Relaxed structures: P63/mmc Hf2S(10-12) on P63/mmc Ru(10-10)

2 cells of Hf2S(10-12) on 8 of Ru(10-10), with [1-210] along [2-42-3]; the film is strained by +3.3% and +1.3% in the plane and −1.4% along its normal. The learned potential PET-MAD placed the film on the substrate, for up to three pairs of terminations. DFT then relaxed up to 6 Å on each side of the interface, with the rest of the substrate held and the rest of the film rigid, and the same atoms of each slab alone.

The interface (40 Hf, 80 Ru and 20 S atoms), relaxed in r2SCAN+rVV10:
140
Lattice="5.3983 4.2669 0 -10.7966 8.5338 0 0 0 38.4" pbc="T T F"
Ru -2.698 3.196 7.666
Ru 0.001 3.196 7.666
Ru 2.7 3.196 7.666
Ru -8.096 7.463 7.666
Ru -5.397 7.463 7.666
Ru -2.698 7.463 7.666
Ru 0.001 7.463 7.666
Ru -5.397 11.73 7.666
Ru -4.047 5.33 8.328
Ru -1.348 5.33 8.328
Ru 1.352 5.33 8.328
Ru 4.051 5.33 8.328
Ru -9.445 9.597 8.328
Ru -6.746 9.597 8.328
Ru -4.047 9.597 8.328
Ru -1.348 9.597 8.328
Ru -1.35 3.199 9.852
Ru 1.349 3.199 9.852
Ru 4.048 3.199 9.852
Ru -6.749 7.466 9.852
Ru -4.049 7.466 9.852
Ru -1.35 7.466 9.852
Ru 1.349 7.466 9.852
Ru -4.05 11.732 9.852
Ru 0 1.065 10.621
Ru -5.399 5.332 10.621
Ru -2.699 5.332 10.621
Ru 0 5.332 10.621
Ru 2.699 5.332 10.621
Ru -8.098 9.598 10.621
Ru -5.399 9.598 10.621
Ru -2.699 9.598 10.621
Ru -2.7 3.2 12.206
Ru -0.001 3.2 12.206
Ru 2.698 3.2 12.206
Ru -8.098 7.466 12.206
Ru -5.399 7.466 12.206
Ru -2.7 7.466 12.206
Ru -0.001 7.466 12.206
Ru -5.399 11.733 12.206
Ru -1.35 9.59 12.95
Ru -1.354 1.076 12.996
Ru 1.339 1.074 12.974
Ru -4.036 5.317 12.966
Ru -1.337 5.326 12.998
Ru 1.352 5.334 12.989
Ru -6.758 9.609 12.951
Ru -4.049 9.609 12.95
Ru -9.444 7.49 14.542
Ru -6.782 7.467 14.488
Ru -3.998 7.462 14.494
Ru -1.371 3.196 14.598
Ru 1.366 3.225 14.581
Ru 4.007 3.226 14.551
Ru -1.354 7.445 14.573
Ru 1.366 7.437 14.578
Ru -5.391 5.314 15.184
Ru -5.404 9.616 15.177
Ru -0.013 1.086 15.302
Ru -2.692 5.312 15.324
Ru -0.007 5.316 15.314
Ru -8.117 9.596 15.318
Ru -2.694 9.615 15.285
Ru 2.706 5.347 15.403
Ru -5.401 7.455 16.639
Ru -5.403 11.769 16.786
Ru 0.001 3.198 16.886
Ru 2.699 3.247 16.904
Ru -2.715 7.431 16.857
Ru 0.007 7.424 16.852
Ru -8.086 7.469 16.916
Ru -2.697 3.171 17.025
Ru -6.661 5.283 17.462
Ru -4.083 5.31 17.544
Ru -6.676 9.62 17.476
Ru -4.132 9.597 17.496
Ru 1.377 1.1 17.608
Ru -1.405 5.334 17.72
Ru -1.296 1.06 17.835
Ru 1.263 5.365 17.801
Hf -5.479 7.378 19.095
Hf -2.698 9.531 19.44
Hf -4.702 11.817 19.377
Hf -0.371 3.495 19.514
Hf -0.678 6.943 19.73
Hf -7.61 9.623 19.709
Hf -3.325 4.792 19.977
Hf 2.188 5.722 20.169
S -0.729 0.931 20.308
S -5.839 5.247 20.543
S -3.259 7.32 20.499
S 1.968 3.137 20.564
Hf -5.025 9.453 21.468
Hf -7.719 7.328 21.587
Hf 1.207 1.176 22.108
Hf 3.987 3.337 22.087
Hf -2.723 3.703 22.943
Hf -5.643 4.663 22.929
S 2.488 5.322 22.936
Hf -0.075 5.802 22.896
Hf -2.933 6.802 22.912
S -0.19 3.147 23.027
S -5.55 7.397 23.017
S -2.897 9.525 23.014
Hf -7.136 9.414 23.929
Hf -4.444 11.546 23.979
Hf -0.856 1.174 24.637
Hf 1.843 3.307 24.637
Hf -5.168 6.851 25.477
S -7.761 7.418 25.548
Hf -2.469 8.985 25.477
S -5.062 9.552 25.548
S -2.367 3.17 25.593
S 0.332 5.303 25.593
Hf -2.258 5.862 25.659
Hf 0.441 7.995 25.659
Hf -9.275 9.407 26.507
Hf -6.576 11.541 26.507
Hf -0.305 3.291 27.292
Hf 2.394 5.424 27.292
Hf -7.3 6.825 28.026
Hf -4.601 8.959 28.026
S -1.801 5.336 28.146
S 0.898 7.47 28.146
S -7.207 9.526 28.088
S -4.507 11.659 28.088
Hf -4.372 5.836 28.243
Hf -1.673 7.969 28.243
Hf -0.608 0.792 29.188
Hf 2.091 2.926 29.188
Hf -2.468 3.411 29.689
Hf 0.231 5.545 29.689
Hf -6.733 8.896 30.522
Hf -4.034 11.029 30.522
Hf -6.499 5.782 30.699
Hf -3.8 7.915 30.699
S -9.297 9.405 30.711
S -6.598 11.538 30.711
S -3.969 5.341 30.804
S -1.269 7.475 30.804

The strained slab of P63/mmc Hf2S(10-12) alone (40 Hf and 20 S atoms), relaxed in r2SCAN+rVV10:
60
Lattice="5.3983 4.2669 0 -10.7966 8.5338 0 0 0 25.6" pbc="T T F"
Hf -5.621 7.389 6.872
Hf -2.922 9.523 6.872
Hf -7.317 9.717 7.63
Hf -4.618 11.85 7.63
S -0.779 1.098 8.121
S 1.92 3.232 8.121
Hf -3.602 4.805 8.263
S -6.171 5.306 8.312
Hf -0.903 6.938 8.263
S -3.472 7.44 8.312
Hf -0.661 3.798 8.479
Hf 2.039 5.932 8.479
Hf -7.621 7.242 9.355
Hf -4.922 9.376 9.355
Hf 1.257 1.249 9.865
Hf 3.956 3.382 9.865
Hf -5.713 4.745 10.79
Hf -3.014 6.878 10.79
S -0.207 3.195 10.915
S 2.492 5.328 10.915
S -5.588 7.411 10.929
S -2.889 9.545 10.929
Hf -2.784 3.732 10.995
Hf -0.085 5.866 10.995
Hf -7.124 9.439 11.773
Hf -4.425 11.573 11.773
Hf -0.845 1.186 12.541
Hf 1.854 3.319 12.541
Hf -5.157 6.863 13.38
Hf -2.458 8.996 13.38
S -2.356 3.181 13.496
S 0.343 5.315 13.496
S -7.75 7.43 13.452
S -5.051 9.564 13.452
Hf -2.247 5.874 13.562
Hf 0.452 8.007 13.562
Hf -9.265 9.419 14.41
Hf -6.565 11.553 14.41
Hf -0.295 3.303 15.195
Hf 2.404 5.436 15.195
Hf -7.29 6.837 15.93
Hf -4.591 8.971 15.93
S -1.79 5.348 16.049
S 0.909 7.482 16.049
S -7.196 9.538 15.992
S -4.497 11.671 15.992
Hf -4.362 5.848 16.146
Hf -1.663 7.981 16.146
Hf -0.597 0.804 17.092
Hf 2.102 2.938 17.092
Hf -2.458 3.423 17.592
Hf 0.241 5.557 17.592
Hf -6.722 8.908 18.425
Hf -4.023 11.041 18.425
Hf -6.488 5.794 18.602
Hf -3.789 7.927 18.602
S -9.287 9.416 18.614
S -6.587 11.55 18.614
S -3.958 5.353 18.708
S -1.259 7.487 18.708

The interface (40 Hf, 80 Ru and 20 S atoms), relaxed in r2SCAN+rVV10:
140
Lattice="5.3983 4.2669 0 -10.7966 8.5338 0 0 0 36" pbc="T T F"
Ru -2.698 3.196 6.568
Ru 0.001 3.196 6.568
Ru 2.7 3.196 6.568
Ru -8.096 7.463 6.568
Ru -5.397 7.463 6.568
Ru -2.698 7.463 6.568
Ru 0.001 7.463 6.568
Ru -5.397 11.73 6.568
Ru -4.047 5.33 7.23
Ru -1.348 5.33 7.23
Ru 1.352 5.33 7.23
Ru 4.051 5.33 7.23
Ru -9.445 9.597 7.23
Ru -6.746 9.597 7.23
Ru -4.047 9.597 7.23
Ru -1.348 9.597 7.23
Ru -1.35 3.199 8.753
Ru 1.349 3.199 8.753
Ru 4.048 3.199 8.753
Ru -6.749 7.466 8.753
Ru -4.049 7.466 8.753
Ru -1.35 7.466 8.753
Ru 1.349 7.466 8.753
Ru -4.05 11.732 8.753
Ru 0 1.065 9.523
Ru -5.399 5.332 9.523
Ru -2.699 5.332 9.523
Ru 0 5.332 9.523
Ru 2.699 5.332 9.523
Ru -8.098 9.598 9.523
Ru -5.399 9.598 9.523
Ru -2.699 9.598 9.523
Ru -2.7 3.2 11.107
Ru -0.001 3.2 11.107
Ru 2.698 3.2 11.107
Ru -8.098 7.466 11.107
Ru -5.399 7.466 11.107
Ru -2.7 7.466 11.107
Ru -0.001 7.466 11.107
Ru -5.399 11.733 11.107
Ru -1.348 1.074 11.891
Ru 1.345 1.068 11.873
Ru -6.748 5.333 11.865
Ru -4.034 5.33 11.874
Ru -1.342 5.323 11.872
Ru 1.344 5.324 11.901
Ru -6.748 9.6 11.879
Ru -4.052 9.6 11.873
Ru 4.058 3.215 13.437
Ru -1.339 7.439 13.43
Ru -9.451 7.486 13.447
Ru -6.749 7.49 13.441
Ru -4.039 7.462 13.44
Ru -1.35 3.2 13.478
Ru 1.338 3.178 13.454
Ru 1.352 7.45 13.456
Ru -0.006 1.075 14.233
Ru -5.404 5.327 14.171
Ru -2.685 5.31 14.207
Ru -0.006 5.311 14.227
Ru 2.683 5.321 14.203
Ru -8.085 9.615 14.197
Ru -5.358 9.612 14.182
Ru -2.713 9.61 14.199
Ru -2.653 3.149 15.736
Ru 2.681 3.188 15.687
Ru -2.67 7.415 15.734
Ru -0.1 7.373 15.74
Ru -8.144 7.545 15.745
Ru -5.339 7.52 15.679
Ru -5.364 11.742 15.722
Ru -0.054 3.216 15.791
Ru -6.734 5.575 16.324
Ru -4.101 5.085 16.392
Ru -6.729 9.682 16.53
Ru 4.053 5.247 16.563
Ru 1.35 5.341 16.618
Ru -4.002 9.496 16.599
Ru -9.396 9.612 16.601
Ru -1.465 5.429 16.939
Hf -3.809 6.782 18.105
Hf -1.105 8.224 18.109
Hf 2.686 3.45 18.356
S 0.168 4.138 18.485
S 2.85 6.074 18.509
Hf -5.066 11.27 18.499
S -7.898 6.252 18.601
S -5.322 8.686 18.634
Hf 0.019 1.608 18.675
Hf -7.853 8.885 18.728
Hf -3.788 3.896 19.28
Hf -1.274 5.941 19.649
Hf -5.934 6.447 20.309
Hf -3.217 8.659 20.349
Hf 3.322 5.647 21.035
Hf 0.619 3.6 21.063
S 0.788 6.281 21.147
S -1.996 4.047 21.185
S -4.693 10.642 21.198
Hf -7.266 11.116 21.245
S -7.372 8.429 21.253
Hf -9.95 9.011 21.31
Hf -3.483 6.104 22.067
Hf -0.749 8.23 22.051
Hf -8.024 6.432 22.849
Hf -5.313 8.586 22.847
Hf -1.523 3.568 23.664
S -4.116 4.135 23.736
Hf 1.176 5.701 23.664
S -1.417 6.269 23.736
Hf 1.387 2.579 23.846
Hf 4.086 4.712 23.846
S -9.518 8.42 23.78
S -6.819 10.554 23.78
Hf -5.626 6.124 24.688
Hf -2.927 8.257 24.688
Hf -7.455 8.555 25.465
Hf -4.756 10.688 25.465
Hf -3.663 3.55 26.211
Hf -0.963 5.684 26.211
S 1.812 2.039 26.34
S 4.511 4.173 26.34
S -3.547 6.225 26.282
S -0.848 8.358 26.282
Hf -0.762 2.577 26.436
Hf 1.937 4.711 26.436
Hf -5.011 8.187 27.286
Hf -2.312 10.32 27.286
Hf -9.649 8.607 27.976
Hf -6.95 10.741 27.976
Hf -3.067 5.59 28.709
Hf -0.368 7.723 28.709
Hf -2.863 2.494 28.894
Hf -0.164 4.628 28.894
S -0.355 2.077 28.992
S 2.344 4.21 28.992
S -5.649 6.149 28.989
S -2.95 8.282 28.989
Hf -7.141 8.172 29.489
Hf -4.441 10.306 29.489

The strained slab of P63/mmc Hf2S(10-12) alone (40 Hf and 20 S atoms), relaxed in r2SCAN+rVV10:
60
Lattice="5.3983 4.2669 0 -10.7966 8.5338 0 0 0 25.6" pbc="T T F"
Hf -1.143 8.422 7.047
Hf -3.52 6.566 7.051
S 0.314 3.978 7.522
S -7.888 6.313 7.506
S -5.202 8.459 7.504
Hf 0.121 1.417 7.627
Hf 2.833 3.561 7.628
S 2.991 6.141 7.555
Hf -7.765 8.999 7.843
Hf -5.057 11.128 7.839
Hf -3.965 3.963 8.562
Hf -1.136 5.929 8.551
Hf -5.851 6.448 9.233
Hf -3.174 8.611 9.275
Hf 0.709 3.499 10.092
Hf 3.407 5.634 10.094
S -1.889 4.046 10.207
S 0.835 6.199 10.211
S -7.309 8.396 10.276
S -4.626 10.553 10.284
Hf -9.889 8.945 10.36
Hf -7.193 11.078 10.36
Hf -3.407 6.069 11.071
Hf -0.702 8.206 11.071
Hf -7.933 6.369 11.887
Hf -5.234 8.501 11.887
Hf -1.446 3.507 12.705
Hf 1.253 5.641 12.705
S -4.039 4.075 12.777
S -1.34 6.208 12.777
S -9.441 8.36 12.821
S -6.742 10.493 12.821
Hf 1.464 2.518 12.887
Hf 4.163 4.652 12.887
Hf -5.549 6.063 13.729
Hf -2.85 8.197 13.729
Hf -7.379 8.495 14.506
Hf -4.679 10.628 14.506
Hf -3.586 3.49 15.252
Hf -0.887 5.623 15.252
S -3.47 6.165 15.323
S -0.771 8.298 15.323
S 1.889 1.979 15.381
S 4.588 4.112 15.381
Hf -0.686 2.517 15.477
Hf 2.014 4.65 15.477
Hf -4.934 8.126 16.327
Hf -2.235 10.26 16.327
Hf -9.572 8.547 17.016
Hf -6.873 10.68 17.016
Hf -2.99 5.529 17.75
Hf -0.291 7.662 17.75
Hf -2.786 2.434 17.935
Hf -0.087 4.567 17.935
S -0.278 2.016 18.033
S 2.421 4.15 18.033
S -5.572 6.088 18.03
S -2.873 8.222 18.03
Hf -7.064 8.112 18.53
Hf -4.365 10.245 18.53

The interface (40 Hf, 80 Ru and 20 S atoms), relaxed in r2SCAN+rVV10:
140
Lattice="5.3983 4.2669 0 -10.7966 8.5338 0 0 0 38.4" pbc="T T F"
Ru -2.698 3.196 7.548
Ru 0.001 3.196 7.548
Ru 2.7 3.196 7.548
Ru -8.096 7.463 7.548
Ru -5.397 7.463 7.548
Ru -2.698 7.463 7.548
Ru 0.001 7.463 7.548
Ru -5.397 11.73 7.548
Ru -4.047 5.33 8.21
Ru -1.348 5.33 8.21
Ru 1.352 5.33 8.21
Ru 4.051 5.33 8.21
Ru -9.445 9.597 8.21
Ru -6.746 9.597 8.21
Ru -4.047 9.597 8.21
Ru -1.348 9.597 8.21
Ru -1.35 3.199 9.734
Ru 1.349 3.199 9.734
Ru 4.048 3.199 9.734
Ru -6.749 7.466 9.734
Ru -4.049 7.466 9.734
Ru -1.35 7.466 9.734
Ru 1.349 7.466 9.734
Ru -4.05 11.732 9.734
Ru 0 1.065 10.503
Ru -5.399 5.332 10.503
Ru -2.699 5.332 10.503
Ru 0 5.332 10.503
Ru 2.699 5.332 10.503
Ru -8.098 9.598 10.503
Ru -5.399 9.598 10.503
Ru -2.699 9.598 10.503
Ru -2.7 3.2 12.088
Ru -0.001 3.2 12.088
Ru 2.698 3.2 12.088
Ru -8.098 7.466 12.088
Ru -5.399 7.466 12.088
Ru -2.7 7.466 12.088
Ru -0.001 7.466 12.088
Ru -5.399 11.733 12.088
Ru -6.743 5.329 12.826
Ru -4.042 5.312 12.847
Ru -4.05 9.613 12.84
Ru 1.339 1.069 12.866
Ru -1.336 5.319 12.877
Ru 1.356 5.332 12.883
Ru 4.038 5.338 12.88
Ru -6.761 9.614 12.856
Ru -9.456 7.478 14.438
Ru -6.761 7.463 14.386
Ru -4.043 7.462 14.359
Ru -1.321 7.462 14.399
Ru -1.339 3.18 14.479
Ru 1.352 3.207 14.475
Ru 4.034 3.231 14.467
Ru 1.367 7.441 14.467
Ru -5.38 5.312 15.136
Ru -5.436 9.614 15.122
Ru -2.704 9.6 15.117
Ru -0.005 1.075 15.22
Ru -2.666 5.321 15.151
Ru 0.005 5.317 15.236
Ru -8.099 9.61 15.202
Ru 2.687 5.338 15.283
Ru -5.412 7.452 16.571
Ru -2.663 7.487 16.595
Ru -8.084 7.435 16.687
Ru 0.034 7.466 16.737
Ru -5.432 11.737 16.703
Ru -2.7 3.193 16.787
Ru 0.059 3.195 16.827
Ru 2.679 3.241 16.857
Ru -6.733 5.341 17.438
Ru -4.037 5.458 17.43
Ru -4.045 9.5 17.397
Ru -1.347 5.335 17.513
Ru -9.467 9.529 17.478
Ru -6.771 9.639 17.464
Ru -1.31 1.143 17.594
Ru 1.412 5.264 17.768
S -2.74 4.222 19.111
S -0.05 6.501 19.228
Hf -2.575 7.23 19.242
Hf -5.608 7.867 19.179
S -8.137 8.563 19.233
S -5.384 10.537 19.225
Hf -2.846 10.32 19.446
Hf -5.313 4.766 19.511
Hf 3.868 4.047 19.743
Hf 1.119 2.106 19.832
Hf 2.067 6.538 20.631
Hf -0.72 4.502 20.679
S -10.351 8.617 21.636
Hf -7.746 8.078 21.732
Hf -5.025 10.136 21.711
S -7.648 10.748 21.65
S -2.174 6.438 21.78
S -4.829 4.237 21.913
Hf -4.79 7.001 21.921
Hf -2.058 9.161 21.976
Hf -0.992 2.029 22.603
Hf 1.703 4.157 22.624
Hf -2.796 4.445 23.427
Hf -0.132 6.556 23.434
S 1.063 2.159 24.33
S 3.763 4.293 24.33
Hf -9.839 7.992 24.258
Hf -7.14 10.126 24.258
S -4.339 6.444 24.374
Hf -6.929 7.003 24.441
S -1.64 8.578 24.374
Hf -4.23 9.136 24.441
Hf -0.446 4.148 25.282
Hf 2.253 6.282 25.282
Hf -4.969 4.434 26.052
Hf -2.269 6.568 26.052
Hf 1.513 1.583 26.817
Hf 4.212 3.716 26.817
S -1.072 2.125 26.888
S 1.627 4.259 26.888
S -6.511 6.477 26.909
S -3.812 8.611 26.909
Hf -6.378 9.138 27.044
Hf -3.679 11.272 27.044
Hf -2.531 4.074 27.905
Hf 0.168 6.208 27.905
Hf -4.456 6.615 28.505
Hf -1.757 8.748 28.505
Hf -0.597 1.503 29.327
Hf 2.102 3.636 29.327
Hf -8.497 9.091 29.489
Hf -5.798 11.225 29.489
S -0.475 4.188 29.622
S 2.224 6.322 29.622
S -5.92 8.582 29.615
S -3.221 10.715 29.615
Hf -4.715 4.115 30.111
Hf -2.016 6.248 30.111
Hf -6.379 6.37 30.933
Hf -3.68 8.503 30.933

The strained slab of P63/mmc Hf2S(10-12) alone (40 Hf and 20 S atoms), relaxed in r2SCAN+rVV10:
60
Lattice="5.3983 4.2669 0 -10.7966 8.5338 0 0 0 25.6" pbc="T T F"
S -2.78 4.439 6.889
S -0.081 6.573 6.889
S -8.124 8.515 6.852
S -5.425 10.649 6.852
Hf -5.583 8.061 6.992
Hf -2.884 10.194 6.992
Hf -5.34 4.941 7.16
Hf -2.641 7.074 7.16
Hf 1.211 1.881 8.008
Hf 3.91 4.014 8.008
Hf -0.694 4.518 8.505
Hf 2.005 6.652 8.505
Hf -7.708 8.004 9.42
Hf -5.009 10.137 9.42
S -10.292 8.533 9.548
S -7.593 10.666 9.548
S -4.869 4.314 9.593
S -2.169 6.447 9.593
Hf -4.772 7.015 9.687
Hf -2.073 9.148 9.687
Hf -0.985 2.012 10.423
Hf 1.714 4.145 10.423
Hf -2.808 4.443 11.194
Hf -0.109 6.576 11.194
Hf -9.819 7.972 12.031
Hf -7.12 10.105 12.031
S 1.084 2.139 12.103
S 3.783 4.272 12.103
S -4.319 6.423 12.147
S -1.62 8.557 12.147
Hf -6.909 6.982 12.213
Hf -4.21 9.116 12.213
Hf -0.426 4.127 13.055
Hf 2.273 6.261 13.055
Hf -4.949 4.413 13.825
Hf -2.249 6.547 13.825
Hf 1.533 1.562 14.589
Hf 4.232 3.695 14.589
S -1.052 2.105 14.661
S 1.647 4.238 14.661
S -6.491 6.456 14.682
S -3.791 8.59 14.682
Hf -6.358 9.117 14.817
Hf -3.659 11.251 14.817
Hf -2.511 4.054 15.677
Hf 0.188 6.187 15.677
Hf -4.436 6.594 16.278
Hf -1.736 8.728 16.278
Hf -0.577 1.482 17.1
Hf 2.122 3.616 17.1
Hf -8.477 9.07 17.262
Hf -5.778 11.204 17.262
S -0.455 4.168 17.395
S 2.244 6.301 17.395
S -5.9 8.561 17.388
S -3.201 10.694 17.388
Hf -4.695 4.094 17.884
Hf -1.996 6.228 17.884
Hf -6.359 6.349 18.706
Hf -3.66 8.482 18.706
